Relaxed structures from a DFT study of an ordered monolayer of the thiol C6H5F9S (R-SH → RS* + ½ H2, R = 1H,1H,2H,2H-perfluorohexyl) on bare W(110)

They can include metastable forms, forms that only their symmetry keeps from distorting, and reference structures, such as a clean host or a free molecule. Many lattices were held, and may come from another functional. Learned potentials proposed many of the starting structures, and made any amorphous part.

A slab (6 C, 9 F, 4 H, 1 S and 16 W atoms), relaxed in rev-vdW-DF2 with the first 8 atoms held:
36
Lattice="-5.4756 0 0 -0.9126 -5.1624 0 0 0 36" pbc="T T F"
W -5.476 -3.872 1
W -2.738 -3.872 1
W -3.65 -1.291 1
W -0.913 -1.291 1
W -4.563 -2.581 3.235
W -1.825 -2.581 3.235
W -2.738 0 3.235
W 0 0 3.235
W -5.476 -3.87 5.484
W -2.738 -3.87 5.506
W -3.634 -1.274 5.477
W -0.918 -1.316 5.471
W -4.517 -2.566 7.705
W -1.867 -2.555 7.73
W -2.702 -0.036 7.682
W -0.014 -0.02 7.671
S -5.817 -3.647 9.409
H -4.564 -4.514 11.224
C -5.528 -3.983 11.219
H -0.854 -4.67 11.518
H -4.886 -1.939 11.602
F -1.794 -1.239 11.667
C -5.447 -2.748 12.103
C -1.32 -2.195 12.548
F -2.284 -3.186 12.603
H -4.88 -3.021 13.004
F -3.057 -0.028 13.749
F -0.332 -0.521 13.898
C -1.239 -1.549 13.97
C -2.554 -0.989 14.583
F -3.462 -2.005 14.69
F -0.76 -2.496 14.838
F -2.447 -4.504 16.016
C -2.433 -0.35 16.005
F -4.559 -5.014 16.345
F -2.071 -1.273 16.919

A slab (6 C, 9 F, 4 H, 1 S and 16 W atoms), relaxed in rev-vdW-DF2 with the first 8 atoms held:
36
Lattice="5.4756 0 0 -1.8252 5.1624 0 0 0 36" pbc="T T F"
W 0.913 1.291 1
W 3.65 1.291 1
W 0 3.872 1
W 2.738 3.872 1
W 0 0 3.235
W 2.738 0 3.235
W -0.913 2.581 3.235
W 1.825 2.581 3.235
W 0.01 3.863 5.45
W 0.914 1.289 5.507
W 3.647 1.292 5.488
W 2.738 3.871 5.507
W -0.885 2.584 7.707
W 1.783 2.612 7.739
W -1.787 5.135 7.651
W 0.916 5.134 7.711
S 3.216 1.595 9.437
H 1.322 0.37 11.132
C 3.108 1.61 11.291
H 3.908 0.921 11.604
H 3.359 2.632 11.609
C 1.74 1.153 11.791
H 1.034 1.998 11.819
F 0.732 4.503 13.084
C 1.907 0.562 13.183
F 3.498 4.577 13.242
C 0.586 0.329 13.962
F 2.695 1.389 13.952
F -0.093 1.517 13.979
F -0.438 3.792 15.426
C -1.104 4.982 15.435
F 2.264 3.848 15.566
F 1.43 0.735 16.158
C 3.04 4.747 16.209
F 4.188 0.742 16.359
F 3.337 4.258 17.434

A slab (6 C, 9 F, 4 H, 1 S and 16 W atoms), relaxed in rev-vdW-DF2 with the first 8 atoms held:
36
Lattice="-5.4756 0 0 -0.9126 -5.1624 0 0 0 36" pbc="T T F"
W -5.476 -3.872 1
W -2.738 -3.872 1
W -3.65 -1.291 1
W -0.913 -1.291 1
W -4.563 -2.581 3.235
W -1.825 -2.581 3.235
W -2.738 0 3.235
W 0 0 3.235
W -5.461 -3.858 5.477
W -2.742 -3.897 5.474
W -3.651 -1.291 5.505
W -0.912 -1.289 5.487
W -6.337 -5.149 7.709
W -3.692 -5.138 7.726
W -4.527 -2.619 7.684
W -1.837 -2.6 7.676
S -1.288 -1.04 9.406
H -3.207 -2.14 11.135
C -1.249 -1.19 11.256
H -0.552 -2.023 11.431
H -0.82 -0.255 11.641
C -2.638 -1.483 11.82
H -3.208 -0.55 11.958
F -1.984 -3.472 12.943
F -4.66 -3.122 13.171
C -2.493 -2.197 13.154
C -3.819 -2.354 13.948
F -1.597 -1.526 13.953
F -4.368 -1.108 14.091
F -3.237 -4.286 15.211
C -3.718 -3.016 15.362
F -5.972 -3.832 15.48
F -2.859 -2.292 16.136
C -5.049 -3.125 16.168
F -5.539 -1.9 16.456
F -4.794 -3.771 17.329

A slab (6 C, 9 F, 4 H, 1 S and 20 W atoms), relaxed in rev-vdW-DF2 with the first 10 atoms held:
40
Lattice="-6.3882 2.5812 0 -0.9126 -5.1624 0 0 0 36" pbc="T T F"
W -2.738 -3.872 1
W -6.388 -1.291 1
W -3.65 -1.291 1
W -0.913 -1.291 1
W -4.563 1.291 1
W -4.563 -2.581 3.235
W -1.825 -2.581 3.235
W -5.476 0 3.235
W -2.738 0 3.235
W 0 0 3.235
W -2.736 -3.895 5.474
W -6.377 -1.275 5.47
W -3.649 -1.299 5.496
W -0.914 -1.289 5.492
W -4.563 1.298 5.497
W -7.262 -2.565 7.708
W -4.571 -2.591 7.674
W -1.817 -2.599 7.672
W -5.431 -0.046 7.677
W -2.781 0.032 7.707
S -1.39 -0.984 9.431
C -1.823 -0.893 11.24
H -2.834 -1.324 11.284
F -6.224 -2.97 11.506
H -1.875 0.174 11.502
H -0.475 -2.575 11.564
C -0.85 -1.689 12.106
C -6.054 1.717 12.57
F -4.672 -0.187 12.781
F -3.919 -3.221 12.996
H -1.367 -2.055 13.007
F -1.013 -4.913 13.272
C -5.1 0.906 13.496
C -4.75 -3.524 14.045
F -2.66 -0.394 14.601
F -5.827 0.466 14.573
F -5.121 -2.366 14.661
C -2.994 0.827 15.085
F -2.769 -3.647 15.342
F -3.67 0.667 16.239

A slab (6 C, 9 F, 4 H, 1 S and 20 W atoms), relaxed in rev-vdW-DF2 with the first 10 atoms held:
40
Lattice="-6.3882 2.5812 0 -0.9126 -5.1624 0 0 0 36" pbc="T T F"
W -2.738 -3.872 1
W -6.388 -1.291 1
W -3.65 -1.291 1
W -0.913 -1.291 1
W -4.563 1.291 1
W -4.563 -2.581 3.235
W -1.825 -2.581 3.235
W -5.476 0 3.235
W -2.738 0 3.235
W 0 0 3.235
W -2.737 -3.846 5.475
W -6.391 -1.3 5.502
W -3.648 -1.293 5.489
W -0.913 -1.284 5.497
W -4.578 1.269 5.464
W -7.291 -2.572 7.679
W -4.604 -2.593 7.697
W -1.78 -2.623 7.726
W -2.735 0.026 7.665
W -5.518 0.052 7.684
S -3.22 -1.587 9.41
H -1.978 -3.368 11.283
H -4.436 -2.286 11.326
C -3.467 -1.774 11.255
F -0.471 -1.23 11.412
H -3.568 -0.754 11.648
C -2.381 -2.584 11.949
C -1.225 -1.738 12.451
F -6.246 -1.069 12.681
H -2.82 -3.09 12.825
F -4.575 1.065 12.932
F -1.688 -0.646 13.169
C -6.676 0.026 13.391
C -5.419 0.747 13.967
F -1.034 -2.993 14.455
F -4.243 -1.293 14.502
F -5.795 1.896 14.594
C -4.587 -0.082 15.004
F -3.456 0.604 15.289
F -5.28 -0.266 16.144

A slab (6 C, 9 F, 4 H, 1 S and 20 W atoms), relaxed in rev-vdW-DF2 with the first 10 atoms held:
40
Lattice="-6.3882 2.5812 0 -0.9126 -5.1624 0 0 0 36" pbc="T T F"
W -2.738 -3.872 1
W -6.388 -1.291 1
W -3.65 -1.291 1
W -0.913 -1.291 1
W -4.563 1.291 1
W -4.563 -2.581 3.235
W -1.825 -2.581 3.235
W -5.476 0 3.235
W -2.738 0 3.235
W 0 0 3.235
W -2.739 -3.87 5.492
W -6.389 -1.284 5.497
W -3.65 -1.316 5.472
W -0.903 -1.275 5.47
W -4.561 1.282 5.495
W -1.783 -2.563 7.711
W -4.605 -2.548 7.711
W -5.481 -0.011 7.672
W -2.733 -0.018 7.671
W -6.344 2.535 7.678
S -3.204 -3.583 9.43
H -4.549 0.597 10.705
C -3.569 -3.641 11.257
H -5.618 -2.923 11.378
C -4.149 1.293 11.468
H -2.042 0.691 11.637
H -3.215 -2.691 11.678
F -6.444 -0.392 12.268
C -4.404 0.678 12.828
F -3.825 -0.583 12.885
F -6.541 1.712 12.974
C -5.916 0.505 13.169
F -3.824 1.433 13.822
F -1.96 -3.589 14.077
C -6.241 0.015 14.618
F -5.642 -1.197 14.81
C -1.37 -2.739 14.949
F -2.011 -1.551 14.905
F -5.745 0.909 15.521
F -1.488 -3.251 16.192

A slab (6 C, 9 F, 4 H, 1 S and 24 W atoms), relaxed in rev-vdW-DF2 with the first 12 atoms held:
44
Lattice="0 7.7436 0 -5.4756 0 0 0 0 36" pbc="T T F"
W -4.563 1.291 1
W -1.825 1.291 1
W -2.738 3.872 1
W 0 3.872 1
W -3.65 6.453 1
W -0.913 6.453 1
W -2.738 0 3.235
W 0 0 3.235
W -3.65 2.581 3.235
W -0.913 2.581 3.235
W -4.563 5.162 3.235
W -1.825 5.162 3.235
W -4.576 1.278 5.465
W -1.842 1.297 5.499
W -5.475 3.871 5.508
W -2.738 3.873 5.491
W -3.629 6.447 5.497
W -0.889 6.458 5.467
W -5.47 7.738 7.65
W -2.725 0.005 7.661
W -3.67 2.549 7.7
W -0.877 2.546 7.678
W -4.598 5.191 7.723
W -1.776 5.176 7.706
S -3.148 4.168 9.416
H -2.533 6.351 10.986
F -5.174 6.581 11.112
C -3.262 4.311 11.272
H -4.256 3.917 11.523
H -2.496 3.617 11.648
C -3.026 5.739 11.765
F -0.239 1.538 11.866
F -3.23 0.795 12.027
C -4.31 6.422 12.181
H -2.354 5.731 12.639
C -4.085 0.079 12.824
C -5.359 0.948 13.047
F -4.985 5.647 13.114
F -0.907 0.153 13.47
F -4.035 2.759 13.914
F -0.751 2.948 14.001
F -3.491 7.63 14.046
C -5.191 2.08 14.115
F -5.19 1.578 15.363

A slab (6 C, 9 F, 4 H, 1 S and 24 W atoms), relaxed in rev-vdW-DF2 with the first 12 atoms held:
44
Lattice="0 7.7436 0 -5.4756 0 0 0 0 36" pbc="T T F"
W -4.563 1.291 1
W -1.825 1.291 1
W -2.738 3.872 1
W 0 3.872 1
W -3.65 6.453 1
W -0.913 6.453 1
W -2.738 0 3.235
W 0 0 3.235
W -3.65 2.581 3.235
W -0.913 2.581 3.235
W -4.563 5.162 3.235
W -1.825 5.162 3.235
W -4.547 1.284 5.5
W -1.812 1.303 5.465
W -2.759 3.878 5.498
W -0.023 3.868 5.47
W -3.651 6.451 5.49
W -0.914 6.455 5.51
W -2.716 0.03 7.699
W -0.035 0.035 7.679
W -3.66 2.573 7.659
W -0.92 2.587 7.651
W -4.615 5.149 7.708
W -1.796 5.133 7.722
S -3.243 6.165 9.424
F -4.965 0.432 11.135
H -2.266 0.371 11.239
H -1.956 5.505 11.346
C -2.912 6.043 11.266
H -3.718 5.42 11.676
F -0.244 3.023 11.893
C -2.812 7.421 11.904
F -3.183 2.461 12.182
C -4.156 0.286 12.251
H -2.238 7.346 12.843
C -4.035 1.687 12.927
C -5.36 2.488 13.097
F -4.846 7.201 13.122
F -0.868 1.642 13.524
F -4.166 4.398 13.94
F -0.89 4.459 13.973
C -5.284 3.657 14.135
F -3.49 1.508 14.174
F -5.283 3.188 15.397

A slab (6 C, 9 F, 4 H, 1 S and 24 W atoms), relaxed in rev-vdW-DF2 with the first 12 atoms held:
44
Lattice="-4.563 5.1624 0 -3.6504 -5.1624 0 0 0 36" pbc="T T F"
W -2.738 -3.872 1
W -6.388 -1.291 1
W -3.65 -1.291 1
W -0.913 -1.291 1
W -4.563 1.291 1
W -1.825 1.291 1
W -4.563 -2.581 3.235
W -1.825 -2.581 3.235
W -5.476 0 3.235
W -2.738 0 3.235
W 0 0 3.235
W -3.65 2.581 3.235
W -6.393 -1.284 5.436
W -3.648 -1.292 5.504
W -0.917 -1.287 5.508
W -7.298 1.291 5.492
W -4.558 1.288 5.49
W -1.831 1.295 5.497
W -4.556 -2.594 7.655
W -1.866 -2.552 7.71
W -5.519 -0.016 7.654
W -0.022 0.016 7.676
W -3.653 2.621 7.664
W -2.708 -0.014 7.752
S -4.197 1.031 9.406
H -5.743 2.516 11.139
C -4.044 1.152 11.262
F -6.657 -0.065 11.407
H -3.136 1.753 11.404
H -3.878 0.131 11.637
C -5.265 1.839 11.871
F -3.508 -2.804 11.953
F -1.129 0.09 12.178
C -6.283 0.844 12.383
H -4.959 2.455 12.731
C -3.02 -3.647 12.92
C -0.525 0.54 13.319
F -5.732 0.108 13.417
F -5.708 -2.81 13.711
F -2.686 -2.889 14.014
F -4.588 4.623 13.995
C -1.631 1.172 14.226
F -2.686 0.325 14.284
F -4.826 -3.783 15.476
